Relaxed structures: amorphous SiO2/HfO2 with an oxide layer of 75% Ga and 25% Ho

Each slab has the added oxide between SiO2 below and HfO2 above. Learned potentials melted, quenched and relaxed it. DFT then relaxed only its middle, for up to 12 steps.

A slab (Ga6Hf24Ho2O108Si24), relaxed in r2SCAN:
164
Lattice="10.5 0 0 0 10.5 0 0 0 28" pbc="T T F"
O 4.016 4.548 5.007
O 1.372 5.433 5.126
O 9.2 5.596 5.079
O 5.059 8.904 5.088
O 6.581 5.103 5.213
O 3.246 7.139 5.187
O 7.426 7.683 5.252
O 7.062 10.428 5.325
O 5.934 2.507 5.371
O 8.515 2.015 5.474
O 2.529 9.743 5.465
O 0.161 3.307 5.647
Si 2.9 5.617 5.594
Si 5.436 4.038 5.679
Si 7.759 6.128 5.661
O 0.315 0.647 5.777
Si 0.003 4.905 5.8
Si 3.629 8.592 5.758
Si 6.535 8.962 5.754
Si 7.073 1.446 5.905
Si 9.963 1.967 6.177
Si 1.467 10.311 6.55
O 2.956 5.472 7.22
O 5.168 4.098 7.294
O 7.894 6.068 7.272
O 0.84 8.974 7.269
O 10.377 5.223 7.399
O 3.792 8.636 7.394
O 6.391 8.9 7.393
O 7.075 1.338 7.523
O 2.117 0.875 7.624
O 9.82 1.981 7.797
O 5.305 6.587 7.753
Si 4.356 5.309 8.018
O 4.625 1.343 8.103
Si 5.158 8.145 8.136
Si 9.157 5.873 8.252
Si 10.336 8.856 8.597
Si 6.069 1.659 8.744
O 9.591 7.401 8.67
O 9.351 10.172 8.691
Si 3.2 1.174 8.823
Si 9.6 1.227 9.183
O 6.394 3.144 9.333
O 8.682 4.758 9.303
O 3.839 5.002 9.527
O 2.921 2.546 9.571
O 5.532 8.254 9.675
O 3.484 0.037 10.043
O 6.098 0.64 10.019
O 8.587 2.18 10.046
Si 7.784 3.612 10.031
O 0.529 8.88 10.086
O 0.35 1.215 10.249
Si 3.03 3.907 10.479
O 1.465 4.1 10.907
Si 4.892 0.127 10.978
Si 6.484 8.322 11.022
O 8.004 8.874 10.998
O 7.439 4.336 11.429
Ga 9.665 8.134 11.433
Ga 0.918 10.326 11.419
O 9.196 6.404 11.588
Ga 0.574 2.744 11.731
O 6.518 6.825 11.657
O 3.906 3.803 11.809
O 5.434 9.32 11.799
Si 7.752 5.823 12.02
O 4.596 1.147 12.175
O 0.465 8.911 12.543
O 1.254 1.213 12.591
O 9.734 3.211 12.817
Ga 3.663 3.884 13.582
O 7.813 5.633 13.644
Si 4.247 0.795 13.712
O 3.144 10.098 13.846
O 2.519 5.292 14.022
Ho 2.313 7.988 14.009
Ga 9.361 4.398 14.089
O 3.464 2.107 14.298
O 5.154 4.443 14.428
O 5.608 0.402 14.513
O 0.022 5.706 14.569
Ho 1.513 0.795 14.83
O 4.083 7.653 15.119
Si 1.392 5.094 15.191
Hf 6.611 5.192 15.266
O 1.129 3.479 15.425
O 8.111 3.821 15.39
O 1.162 9.058 15.357
O 7.773 9.425 15.437
Si 6.63 0.01 15.688
O 1.809 6.105 16.47
O 6.959 1.309 16.617
O 6.516 6.808 16.64
O 2.178 1.177 16.837
Hf 4.542 8.104 16.883
O 5.856 9.654 16.93
O 9.833 1.752 17.003
O 9.652 7.062 16.993
O 6.152 4.11 17.1
Hf 0.861 8.289 17.236
Hf 8.12 8.32 17.216
O 9.767 9.55 17.244
Hf 8.198 2.97 17.326
O 2.923 3.905 17.326
O 9.832 4.237 17.349
O 2.84 8.995 17.383
Hf 1.036 2.933 17.473
Ga 4.564 3.236 17.697
O 4.565 1.552 18.311
O 4.41 6.657 18.273
Hf 2.643 5.576 18.542
Hf 2.753 0.217 18.563
Hf 6.303 5.659 18.625
Hf 9.752 5.756 18.623
Hf 6.257 0.407 18.652
Hf 9.801 0.489 18.654
O 1.048 6.851 18.788
O 7.93 6.866 18.81
O 7.998 1.618 18.903
O 7.852 9.529 18.922
O 1.025 1.58 19.012
O 7.923 4.326 19.002
O 1.001 9.557 19.03
O 1.06 4.316 19.094
O 4.585 9.666 19.147
O 4.606 4.36 19.178
O 2.757 0.238 20.741
O 6.26 0.236 20.739
O 9.757 0.237 20.744
O 2.758 5.485 20.73
O 6.26 5.486 20.729
O 9.758 5.485 20.728
O 2.759 2.957 20.928
O 6.256 2.958 20.93
O 9.757 2.958 20.93
O 2.758 8.211 20.934
O 6.257 8.21 20.933
O 9.758 8.21 20.934
Hf 1.008 4.072 21.211
Hf 4.507 4.071 21.213
Hf 8.006 4.072 21.211
Hf 1.008 9.325 21.226
Hf 4.509 9.323 21.224
Hf 8.008 9.324 21.225
Hf 2.757 1.488 22.323
Hf 6.257 1.486 22.323
Hf 9.756 1.49 22.325
Hf 2.757 6.733 22.316
Hf 6.257 6.733 22.316
Hf 9.757 6.732 22.316
O 1.009 0.191 22.701
O 4.512 0.189 22.698
O 8.006 0.191 22.7
O 1.008 2.633 22.74
O 4.506 2.631 22.744
O 8.005 2.633 22.742
O 1.007 5.437 22.686
O 4.509 5.437 22.686
O 8.01 5.438 22.686
O 1.008 7.877 22.745
O 4.506 7.877 22.746
O 8.005 7.878 22.744

A slab (Ga6Hf24Ho2O108Si24), relaxed in r2SCAN:
164
Lattice="10.5 0 0 0 10.5 0 0 0 29" pbc="T T F"
O 6.726 3.791 5.294
O 4.233 2.712 5.364
O 1.91 1.123 5.753
O 9.252 4.657 5.79
Si 5.255 3.833 5.979
O 4.84 5.424 5.957
O 0.233 6.815 6.107
O 0.331 9.541 6.129
Si 3.357 1.663 6.28
Si 7.985 3.82 6.322
O 4.16 0.255 6.508
O 8.288 2.269 6.64
O 8.543 8.26 6.582
Si 10.364 5.351 6.745
Si 10.164 8.204 6.742
Si 1.011 0.326 6.855
O 1.026 4.237 6.888
O 6.202 9.382 6.981
O 4.175 7.852 7.114
Si 4.406 6.244 7.323
Si 4.647 9.438 7.361
O 10.489 1.35 7.56
O 2.946 2.609 7.561
O 5.408 3.419 7.575
Si 7.622 9.087 7.635
O 7.623 4.59 7.712
O 3.037 5.492 7.714
Si 8.918 1.454 7.878
Si 2.288 4.052 7.889
O 8.337 10.475 7.972
O 1.908 10.267 8.079
O 9.9 5.67 8.277
O 10.433 8.205 8.356
O 5.475 5.844 8.532
Si 6.268 4.406 8.565
O 4.267 9.809 8.902
O 7.386 8.302 9.02
O 8.599 2.178 9.276
Si 10.288 6.881 9.283
O 1.778 3.834 9.385
Si 2.841 10.325 9.46
O 6.53 3.86 10.017
O 2.993 1.234 10.22
O 0.961 6.21 10.198
Si 7.651 2.777 10.44
O 9.176 7.142 10.409
Si 7.978 8.225 10.542
Si 1.464 4.738 10.642
O 2.49 9.177 10.591
O 8.667 9.664 10.999
O 6.754 1.664 11.178
O 2.815 5.118 11.445
O 8.562 3.55 11.508
O 0.582 3.779 11.639
O 7.101 7.771 11.794
O 9.761 1.275 12.006
Ga 3.183 1.378 12.037
Si 9.854 2.897 12.243
Si 2.116 9.232 12.169
O 0.925 8.15 12.326
Si 8.882 10.463 12.374
O 1.843 0.254 12.59
O 4.807 0.767 12.725
Si 6.282 1.294 12.677
Si 3.26 4.515 12.871
O 3.157 2.941 12.969
O 7.474 0.3 13.169
O 4.697 5.126 13.243
Ga 1.011 6.702 13.326
O 3.159 8.714 13.407
O 9.842 6.153 13.626
O 9.458 9.508 13.61
Ho 7.976 7.412 13.665
O 6.557 2.543 13.82
O 9.675 3.045 13.824
O 2.146 5.248 13.883
Ga 6.03 4.402 14.115
O 7.553 5.335 14.233
Ga 9.309 4.64 14.583
Si 2.602 8.718 14.925
O 1.655 7.368 15.085
O 6.719 8.23 15.244
O 1.565 9.924 15.299
Hf 10.127 9.745 15.46
Hf 7.272 2.218 15.749
Ga 1.857 5.627 15.732
O 0.313 4.663 15.845
O 5.639 3.844 15.851
O 6.312 0.342 15.989
O 9.618 7.94 15.992
O 3.713 8.69 16.099
O 9.088 0.895 16.234
O 8.539 3.661 16.226
Si 6.672 9.29 16.378
O 3.24 5.645 16.95
Ga 4.235 7.527 17.424
O 7.951 9.225 17.432
Ho 4.575 0.727 17.541
O 6.194 2.308 17.591
O 3.504 2.625 17.619
Hf 4.731 4.237 17.601
Hf 9.949 4.31 17.644
O 0.691 2.505 17.737
O 5.552 9.101 17.668
O 0.612 6.164 17.779
O 5.538 6.218 17.791
O 0.202 9.616 17.823
Hf 9.627 7.649 17.973
O 8.556 5.792 18.108
Hf 9.778 1.053 18.174
O 8.825 2.87 18.689
O 2.934 7.829 18.781
O 2.913 0.508 18.931
Hf 2.089 2.568 19.147
O 3.173 4.394 19.335
Hf 1.926 5.986 19.269
Hf 6.925 6.185 19.268
Hf 6.94 9.388 19.285
Hf 1.682 9.48 19.27
O 8.224 0.544 19.365
Hf 7.078 2.292 19.359
O 6.066 4.223 19.51
O 8.242 7.833 19.505
O 0.59 4.306 19.648
O 5.687 0.689 19.656
O 0.556 0.791 19.789
O 0.509 7.754 19.756
O 5.739 7.764 19.852
O 1.693 2.508 21.391
O 6.942 2.511 21.39
O 1.69 5.999 21.392
O 6.941 6.001 21.392
O 1.688 9.5 21.389
O 6.938 9.504 21.387
O 4.415 2.501 21.591
O 9.664 2.503 21.585
O 4.413 5.999 21.592
O 9.663 6.002 21.588
O 4.41 9.497 21.585
O 9.662 9.503 21.579
Hf 5.524 0.749 21.873
Hf 0.276 0.752 21.871
Hf 0.279 4.252 21.875
Hf 5.529 4.251 21.879
Hf 5.524 7.749 21.875
Hf 0.275 7.752 21.872
Hf 2.94 2.498 22.978
Hf 8.191 2.501 22.975
Hf 2.939 5.996 22.98
Hf 8.191 6.001 22.978
Hf 2.938 9.495 22.976
Hf 8.19 9.501 22.971
O 1.642 0.753 23.345
O 6.893 0.755 23.344
O 1.642 7.748 23.348
O 6.894 7.756 23.346
O 4.083 0.743 23.398
O 9.335 0.749 23.396
O 4.088 4.247 23.404
O 9.338 4.25 23.398
O 1.646 4.251 23.353
O 6.896 4.254 23.354
O 4.083 7.749 23.403
O 9.335 7.755 23.397

A slab (Ga6Hf24Ho2O108Si24), relaxed in r2SCAN:
164
Lattice="10.5 0 0 0 10.5 0 0 0 29" pbc="T T F"
O 2.177 1.953 5.07
O 4.917 3.121 5.332
O 10.025 1.533 5.488
O 7.594 2.522 5.584
O 1.139 9.95 5.59
O 7.888 10.375 5.717
Si 1.027 1.058 5.848
Si 3.613 2.255 5.843
O 4.228 0.771 6.017
Si 8.544 1.323 6.133
O 7.317 7.693 6.114
Si 6.32 3.353 6.169
O 6.665 4.953 6.176
O 0.892 7.412 6.328
O 9.104 5.886 6.449
O 3.289 8.769 6.468
Si 1.653 8.799 6.637
O 0.946 4.78 6.671
Si 7.343 9.203 6.717
Si 7.544 6.204 6.756
Si 0.102 6.146 6.978
Si 4.272 9.977 6.986
O 3.107 3.1 7.143
O 5.803 9.532 7.109
O 1.308 1.248 7.454
O 6.145 2.661 7.647
Si 2.081 4.221 7.678
O 8.712 1.345 7.777
O 3.034 5.487 8.034
O 8.376 9.32 7.997
O 1.35 9.315 8.179
O 7.179 6.339 8.335
O 3.615 0.023 8.371
Si 2.012 0.276 8.565
O 10.498 6.438 8.558
Si 8.544 0.18 8.901
Si 6.799 2.328 9.105
O 1.23 4.057 9.07
O 7.071 0.749 9.356
O 4.759 6.78 9.502
O 7.979 3.424 9.555
Si 3.474 5.809 9.562
Si 0.739 5.51 9.716
Si 6.375 6.696 9.7
O 9.653 0.135 10.015
O 1.666 0.782 10.052
O 2.059 6.35 10.23
O 6.782 8.165 10.231
O 3.849 4.47 10.354
O 5.949 2.756 10.497
O 6.728 5.487 10.758
Si 7.117 3.933 10.883
Si 0.304 0.774 10.954
O 10.395 4.99 11.007
O 10.409 2.281 11.41
Si 6.541 8.987 11.63
O 4.879 9.198 11.811
O 7.17 10.442 11.782
Si 0.243 3.758 12.026
Ga 3.49 4.126 12.054
O 0.45 10.254 12.194
O 7.579 3.456 12.368
O 1.782 3.681 12.576
Ho 6.254 1.591 12.71
O 7.144 8.031 12.764
O 4.564 2.905 12.866
O 4.098 5.462 13.239
O 2.779 10.215 13.246
Si 4.213 9.478 13.254
O 10.001 4.026 13.441
Si 1.202 10.104 13.632
O 4.148 8.114 14.107
Ga 8.308 8.459 14.053
O 5.243 10.461 14.077
O 6.494 5.105 14.303
Si 3.666 6.575 14.34
O 9.311 6.974 14.322
Ga 4.992 3.938 14.387
O 0.664 0.893 14.514
Hf 8.208 3.885 14.454
O 2.103 6.479 14.481
O 8.772 10.188 14.494
O 0.864 8.854 14.552
O 6.502 2.614 14.842
Ho 1.224 3.225 14.902
O 9.238 2.279 15.227
Si 9.686 0.709 15.374
O 3.463 3.484 15.379
Hf 0.412 7.054 15.371
O 7.001 8.158 15.454
O 4.567 6.216 15.681
Ga 6.669 6.343 15.676
Hf 5.986 9.813 15.905
O 0.658 5.014 15.995
O 8.174 5.089 16.121
O 7.283 0.507 16.612
O 4.673 1.211 16.823
O 1.523 2.029 16.777
Ga 6.286 2.283 16.754
O 9.959 0.242 16.936
Ga 3.288 2.597 17.063
O 5.582 3.935 17.383
O 10.341 7.18 17.357
O 7.889 2.714 17.643
Hf 4.345 5.545 17.623
O 6.381 6.454 17.572
O 2.702 6.897 17.71
O 5.494 9.148 17.663
O 2.812 4.269 17.944
Hf 1.021 5.27 17.934
Hf 7.904 4.675 18.079
O 2.704 9.874 18.134
Hf 1.119 0.746 18.362
Hf 8.221 0.797 18.479
O 9.799 4.553 18.474
Hf 4.467 0.251 18.796
O 2.963 1.809 18.852
O 6.26 1.337 18.994
O 9.923 1.737 18.988
O 8.055 9.093 18.99
Hf 6.238 7.832 19.169
Hf 9.716 7.842 19.185
Hf 2.561 8.138 19.268
O 0.662 9.194 19.311
O 4.697 6.3 19.459
O 8.018 6.4 19.479
O 1.002 6.534 19.583
O 4.474 8.919 19.815
O 7.949 3.768 20.225
O 1.088 3.783 20.313
O 4.577 3.696 20.39
O 1.162 1.225 20.613
O 8.113 1.245 20.638
O 4.491 1.178 20.669
Hf 6.263 2.637 20.796
Hf 2.804 2.731 20.823
Hf 9.827 2.735 20.795
O 2.783 7.182 21.229
O 6.285 7.181 21.224
O 9.798 7.178 21.228
Hf 1.055 5.644 21.427
Hf 4.555 5.648 21.426
Hf 8.06 5.645 21.426
O 2.804 4.659 21.924
O 6.305 4.662 21.923
O 9.804 4.655 21.933
O 9.788 9.748 21.909
O 2.788 9.752 21.906
O 6.294 9.754 21.894
Hf 4.535 0.353 22.443
Hf 1.034 0.351 22.453
Hf 8.037 0.353 22.454
O 2.794 1.689 22.608
O 6.293 1.689 22.61
O 9.795 1.685 22.626
Hf 2.791 8.084 23.035
Hf 6.292 8.089 23.029
Hf 9.794 8.081 23.036
O 1.045 6.83 23.173
O 4.545 6.834 23.167
O 8.045 6.836 23.164
O 4.547 9.275 23.746
O 1.04 9.271 23.754
O 8.034 9.274 23.755

A slab (Ga6Hf24Ho2O108Si24), relaxed in r2SCAN:
164
Lattice="10.5 0 0 0 10.5 0 0 0 29" pbc="T T F"
O 7.251 0.693 5.489
O 0.292 7.362 5.52
O 4.544 0.043 5.573
O 1.915 9.595 5.644
O 9.718 9.804 5.605
O 3.735 7.748 5.714
O 0.119 4.393 5.937
O 5.562 2.706 5.963
Si 5.759 1.071 6.126
Si 0.486 8.895 6.089
Si 3.477 9.357 6.095
Si 8.717 0.44 6.221
O 9.642 1.796 6.219
O 4.323 5.068 6.219
Si 0.344 5.976 6.416
Si 3.5 6.407 6.676
Si 5.507 4.121 6.835
Si 10.071 3.192 6.932
O 1.92 6.02 6.894
O 6.832 5.11 6.966
O 9.479 6.137 7.346
O 5.866 0.78 7.722
O 8.721 3.647 7.696
O 0.529 8.757 7.723
O 3.595 9.379 7.723
O 8.28 10.356 7.692
Si 8.234 5.179 7.833
O 0.654 3.058 8.148
O 4.152 6.838 8.103
O 6.113 8.684 8.109
O 5.189 3.599 8.343
Si 6.819 10.139 8.376
Si 4.563 8.34 8.527
O 0.574 0.648 8.719
Si 0.458 9.596 9.096
Si 0.712 2.101 9.43
O 7.846 5.402 9.362
O 9.523 9.441 9.831
Si 5.446 3.329 9.89
O 6.97 10.1 9.974
O 4.341 8.462 10.117
O 2.045 2.109 10.295
O 4.541 2.089 10.328
O 10.096 2.679 10.415
O 6.925 2.919 10.407
O 1.502 9.349 10.354
O 4.951 4.683 10.656
O 8.748 7.2 10.845
Si 8.372 10.028 10.79
Si 8.368 5.658 10.861
O 8.554 1.029 11.247
Si 3.269 2.032 11.309
O 9.703 4.933 11.43
Si 7.453 2.102 11.736
Si 4.374 8.347 11.71
O 7.097 5.504 11.848
Si 9.886 3.368 11.871
Si 5.524 5.401 11.963
Si 1.405 9.089 11.975
O 3.372 0.681 12.162
O 4.707 6.802 12.204
O 0.312 7.929 12.199
O 8.444 9.263 12.212
Si 9.207 7.839 12.251
O 3.259 3.268 12.367
O 2.88 8.475 12.418
O 5.44 9.241 12.455
O 8.435 3.084 12.562
O 6.312 1.515 12.651
O 0.543 2.899 12.876
Ga 4.959 0.417 13.046
O 0.988 10.187 13.134
O 5.162 4.713 13.391
O 8.65 7.009 13.495
Si 3.949 3.642 13.783
Ga 0.759 1.434 13.889
Ho 3.634 6.526 14.431
O 4.6 2.357 14.483
O 1.589 7.147 14.544
O 3.043 4.537 14.756
O 4.564 10.248 14.791
O 2.152 1.173 15.041
Ga 8.07 7.694 15.025
O 9.825 1.5 15.17
O 7.825 9.576 15.206
Ho 2.083 9.34 15.266
Ga 0.533 6.175 15.621
O 6.309 7.591 15.733
Ga 5.971 9.463 15.732
O 0.051 4.456 15.896
O 9.531 7.272 16.009
Ga 9.25 10.451 15.996
Hf 3.857 1.39 16.078
O 3.505 7.856 16.119
O 0.361 9.724 16.575
Hf 9.913 2.888 16.759
O 5.522 0.211 17.071
O 2.972 10.411 17.227
O 7.954 3.203 17.26
O 4.76 2.658 17.43
O 1.12 6.695 17.434
O 8.336 0.63 17.494
O 4.655 5.693 17.473
O 8.034 5.828 17.559
O 0.921 1.781 17.678
Hf 6.307 6.885 17.806
Hf 6.573 1.903 17.923
Hf 3.043 7.123 18.021
Hf 9.668 7.163 18.073
O 7.784 8.331 18.216
O 4.968 8.259 18.465
Hf 1.134 10.237 18.536
O 9.968 3.586 18.778
Hf 4.272 10.036 18.898
O 2.806 3.497 19.046
O 2.543 8.788 19.02
O 10.124 8.873 18.995
Hf 4.546 4.378 19.069
Hf 8.127 4.506 19.076
Hf 8.379 9.972 19.165
O 6.409 3.28 19.361
O 6.393 0.457 19.485
Hf 1.146 2.727 19.46
O 2.653 0.829 19.615
O 10.032 0.783 19.63
O 6.362 5.831 19.555
O 3.204 5.947 19.6
O 9.573 5.972 19.623
O 1.111 4.604 21.232
O 4.61 4.602 21.23
O 8.107 4.604 21.233
O 1.112 9.854 21.229
O 4.609 9.851 21.231
O 8.107 9.854 21.228
O 1.111 1.88 21.425
O 4.609 1.877 21.426
O 8.109 1.88 21.424
O 1.109 7.129 21.424
O 4.609 7.126 21.425
O 8.108 7.128 21.424
Hf 2.859 0.763 21.716
Hf 6.359 0.763 21.715
Hf 9.859 0.766 21.712
Hf 2.858 6.013 21.714
Hf 6.358 6.013 21.716
Hf 9.858 6.014 21.716
Hf 1.111 3.349 22.816
Hf 4.61 3.348 22.814
Hf 8.109 3.349 22.816
Hf 1.11 8.599 22.812
Hf 4.609 8.597 22.814
Hf 8.109 8.599 22.812
O 2.859 2.199 23.243
O 6.36 2.199 23.242
O 9.859 2.201 23.24
O 2.86 4.64 23.187
O 6.357 4.64 23.188
O 9.859 4.642 23.189
O 2.858 7.448 23.239
O 6.359 7.449 23.241
O 9.859 7.452 23.24
O 2.858 9.89 23.188
O 6.36 9.89 23.187
O 9.858 9.892 23.182

A slab (Ga6Hf24Ho2O108Si24), relaxed in r2SCAN:
164
Lattice="10.5 0 0 0 10.5 0 0 0 28" pbc="T T F"
O 6.674 5.241 5.073
O 9.338 4.465 5.213
O 5.724 2.921 5.317
O 8.583 6.984 5.302
O 5.652 0.36 5.446
O 3.814 4.537 5.528
O 0.122 8.522 5.544
O 7.84 9.416 5.541
O 0.932 2.723 5.589
Si 8.158 5.497 5.702
O 5.369 8.294 5.693
O 1.144 0.239 5.787
Si 5.435 4.437 5.771
O 3.397 1.702 5.88
O 3.029 6.829 5.909
Si 9.041 8.372 5.958
Si 5.002 1.686 6.063
Si 6.322 9.556 6.107
Si 0.051 3.935 6.167
Si 1.845 1.586 6.29
O 1.177 5.092 6.389
O 2.973 9.179 6.434
Si 1.333 9.261 6.391
Si 2.759 5.348 6.49
Si 4.019 7.942 6.525
O 5.596 4.886 7.334
O 8.157 5.403 7.33
O 5.412 1.902 7.608
O 9.838 3.473 7.562
O 8.956 8.503 7.58
O 6.14 9.698 7.724
O 1.737 1.59 7.909
O 0.969 8.95 7.948
O 4.577 7.365 7.961
O 3.217 5.222 8.073
Si 8.679 4.283 8.38
Si 4.744 5.787 8.387
O 9.903 0.354 8.642
Si 5.659 0.541 8.573
Si 9.995 9.21 8.593
O 7.448 3.324 8.838
Si 0.821 1.131 9.181
O 4.359 0.341 9.513
O 6.962 0.843 9.485
O 9.293 5.17 9.553
O 5.132 5.556 9.898
O 10.14 8.482 10.001
O 1.774 0.151 10.067
Si 7.283 2.286 10.089
O 0.478 2.403 10.186
Si 3.272 0.117 10.723
O 8.576 2.297 11.05
O 6.02 2.577 11.09
Si 8.815 5.454 11.061
O 7.252 5.079 11.226
Si 5.788 5.775 11.342
O 3.63 9.149 11.325
Si 10.065 2.858 11.444
O 8.709 6.984 11.459
Si 9.835 8.149 11.533
O 9.841 4.452 11.833
O 5.603 7.315 11.784
O 3.295 1.201 11.908
O 3.159 6.706 12.236
O 9.293 9.457 12.23
Si 4.152 7.972 12.275
O 5.157 4.708 12.438
Si 5.887 3.215 12.541
O 0.441 7.376 12.463
O 10.355 2.284 12.935
O 2.208 3.828 13.182
Ga 3.123 2.217 13.371
O 7.235 3.403 13.459
Ga 2.736 5.527 13.483
Ga 8.621 2.16 13.733
O 4.922 2.596 13.708
O 4.331 8.49 13.819
O 7.991 0.562 13.963
Ga 9.149 9.705 14.011
Si 0.154 7.133 14.071
O 9.267 6.28 14.418
O 1.229 5.973 14.528
O 6.324 6.285 14.547
O 0.077 8.63 14.692
Ho 0.746 3.626 14.913
Ga 7.821 7.136 15.033
Ga 4.831 7.258 14.997
O 2.475 2.077 15.113
Ho 5.8 4.233 15.119
O 3.845 5.625 15.093
O 8 8.89 15.282
O 9.335 2.594 15.357
O 1.995 3.989 16.826
O 7.245 4.033 16.807
O 4.686 7.62 16.814
O 4.581 3.746 16.906
O 7.288 7.089 16.931
O 2.038 0.219 17.009
O 9.816 0.339 17.038
O 7.354 0.477 17.029
Hf 3.166 1.991 17.046
O 2.168 7.417 17.047
O 4.531 0.376 17.05
O 9.888 4.075 17.141
Hf 8.627 2.09 17.205
Hf 3.169 5.622 17.214
O 9.74 7.316 17.189
Hf 8.524 9.213 17.262
Hf 3.231 9.165 17.462
Hf 8.57 5.596 17.582
Hf 0.667 0.351 18.544
Hf 5.94 0.463 18.501
Hf 5.888 3.83 18.536
Hf 5.946 7.356 18.521
O 1.828 2.138 18.59
Hf 0.736 3.886 18.589
Hf 0.693 7.398 18.572
O 7.035 9.084 18.644
O 7.094 2.242 18.702
O 1.825 5.619 18.768
O 4.511 5.684 18.797
O 9.812 2.136 18.944
O 7.065 5.582 18.938
O 1.828 9.121 18.915
O 4.551 2.149 18.965
O 4.543 9.063 19.006
O 9.799 9.152 18.998
O 9.837 5.645 19.124
O 0.443 0.382 20.672
O 5.691 0.374 20.667
O 0.437 3.891 20.669
O 5.686 3.877 20.662
O 0.445 7.396 20.679
O 5.693 7.372 20.67
O 3.162 0.38 20.864
O 8.412 0.381 20.868
O 3.156 3.88 20.855
O 8.409 3.886 20.862
O 3.163 7.383 20.867
O 8.415 7.385 20.874
Hf 4.273 2.131 21.144
Hf 9.522 2.135 21.149
Hf 4.276 5.629 21.145
Hf 9.527 5.635 21.158
Hf 4.278 9.131 21.151
Hf 9.531 9.135 21.163
Hf 1.689 0.384 22.257
Hf 6.938 0.378 22.255
Hf 1.688 3.884 22.252
Hf 6.934 3.879 22.25
Hf 1.694 7.385 22.262
Hf 6.94 7.378 22.259
O 0.388 2.143 22.623
O 5.637 2.13 22.621
O 0.396 5.639 22.632
O 5.641 5.623 22.624
O 0.394 9.143 22.643
O 5.643 9.127 22.628
O 2.832 2.134 22.674
O 8.079 2.132 22.674
O 2.838 5.63 22.673
O 8.084 5.628 22.683
O 2.838 9.135 22.679
O 8.084 9.132 22.685

A slab (Ga6Hf24Ho2O108Si24), relaxed in r2SCAN:
164
Lattice="10.5 0 0 0 10.5 0 0 0 29" pbc="T T F"
O 9.456 5.36 5.388
O 6.75 5.894 5.41
O 4.896 7.964 5.384
O 4.37 0.25 5.685
O 0.571 7.324 5.685
O 1.628 4.806 5.771
O 4.18 5.397 5.842
O 2.514 9.02 5.786
Si 5.356 6.507 6.003
O 3.513 2.834 6.13
Si 0.357 5.767 6.124
Si 4.083 9.208 6.109
O 0.042 10.028 6.139
O 6.089 2.103 6.151
Si 8.049 5.33 6.215
Si 1.043 8.726 6.345
Si 3.06 4.377 6.443
Si 4.574 1.642 6.503
O 7.927 3.803 6.724
O 8.487 1.21 6.92
Si 7.349 2.369 7.132
Si 9.803 0.37 7.343
O 8.207 6.273 7.536
O 5.62 6.753 7.586
O 0.142 5.611 7.745
O 4.476 9.098 7.689
O 1.114 8.47 7.937
O 0.369 1.413 8.047
O 4.504 1.344 8.107
O 2.906 4.525 8.067
Si 4.758 7.742 8.523
O 9.441 9.755 8.471
Si 9.351 6.058 8.65
O 6.78 2.412 8.668
O 3.315 7.041 8.69
Si 0.017 8.71 9.095
Si 5.691 1.268 9.223
Si 2.877 5.574 9.305
O 9.641 7.416 9.448
O 6.702 0.065 9.477
Si 0.511 1.679 9.625
O 2.051 1.204 9.856
O 0.695 3.258 9.874
O 9.256 4.991 9.881
O 5.612 8.051 9.865
O 1.433 5.713 10.103
O 0.876 9.235 10.33
O 9.773 1.115 10.451
Si 0.259 4.625 10.492
O 3.841 4.96 10.469
O 4.734 1.363 10.594
Ga 8.055 0.496 10.693
Si 3.139 1.296 11.007
Si 6.598 8.161 11.172
O 8.015 9.112 11.211
O 7.05 6.706 11.615
Si 1.559 9.391 11.812
O 7.324 1.54 11.946
O 3.059 2.682 11.868
Si 3.857 4.159 11.888
O 2.817 10.469 11.895
O 0.062 4.742 12.083
O 2.133 7.928 12.177
O 5.315 3.873 12.449
O 5.654 8.822 12.352
Ho 8.387 5.399 12.511
O 9.762 7.129 12.686
Ga 9.29 8.919 12.665
O 0.349 9.839 12.761
Hf 1.19 6.39 12.909
O 2.872 4.953 12.974
Ho 5.673 1.817 13.085
Si 5.283 8.673 13.899
O 8.273 9.715 13.941
O 4.155 7.623 14.377
O 4.988 10.218 14.428
Ga 2.827 3.993 14.615
O 8.19 5.239 14.58
O 1.127 6.574 14.771
O 4.046 2.612 14.856
O 6.513 8.038 14.916
O 6.7 2.435 14.954
O 1.129 3.666 14.958
Si 7.916 8.917 15.282
O 9.162 8.087 15.8
O 3.738 5.01 15.86
O 9.734 2.283 16.013
O 6.21 5.216 15.968
Hf 4.816 6.669 16.037
Ga 10.425 6.803 16.085
Hf 5.257 3.421 16.213
Si 0.187 3.573 16.231
Si 7.96 5.128 16.181
Hf 7.931 1.61 16.291
O 7.284 10.121 16.267
O 9.775 4.975 16.4
Hf 5.035 10.406 16.439
O 7.688 3.652 17.105
O 4.77 8.556 17.057
O 5.858 1.621 17.197
O 7.911 6.327 17.322
O 3.543 0.618 17.522
O 0.873 7.152 17.595
O 0.964 3.49 17.676
O 4.461 6.424 18.08
O 4.533 3.491 18.237
O 8.259 1.351 18.331
O 0.644 10.135 18.736
O 8.062 8.819 18.778
Ga 4.678 8.272 18.935
Hf 4.462 1.563 18.98
Hf 7.974 3.388 19.136
Hf 1.013 8.269 19.113
O 5.497 10.134 19.079
Hf 8.01 6.753 19.214
O 9.373 4.909 19.352
Ga 0.972 1.163 19.51
Hf 0.806 4.251 19.469
O 6.681 4.863 19.467
Hf 4.57 5.121 19.466
Hf 7.457 10.449 19.469
O 2.575 2.066 19.8
O 10.092 2.446 19.845
O 2.61 4.926 19.761
O 2.945 8.094 19.751
O 6.362 2.146 19.891
O 6.12 7.47 19.871
O 9.853 7.496 19.92
O 1.014 0.911 21.464
O 4.524 0.911 21.466
O 8.015 0.91 21.469
O 1.014 6.162 21.465
O 4.521 6.162 21.466
O 8.015 6.159 21.468
O 1.014 3.435 21.657
O 4.516 3.437 21.659
O 8.014 3.435 21.665
O 1.016 8.686 21.656
O 4.519 8.687 21.66
O 8.017 8.685 21.662
Hf 2.766 2.322 21.948
Hf 2.767 7.572 21.948
Hf 6.265 2.319 21.953
Hf 9.764 2.32 21.951
Hf 6.267 7.57 21.952
Hf 9.765 7.571 21.95
Hf 1.015 4.906 23.046
Hf 4.516 4.906 23.049
Hf 1.018 10.156 23.047
Hf 4.52 10.156 23.049
Hf 8.015 4.905 23.052
Hf 8.018 10.155 23.051
O 2.767 0.949 23.417
O 6.266 0.946 23.427
O 9.766 0.948 23.424
O 2.765 6.198 23.418
O 6.265 6.196 23.425
O 9.764 6.198 23.422
O 2.764 3.758 23.472
O 6.263 3.755 23.479
O 9.766 3.758 23.476
O 2.767 9.008 23.474
O 6.267 9.005 23.478
O 9.769 9.008 23.474
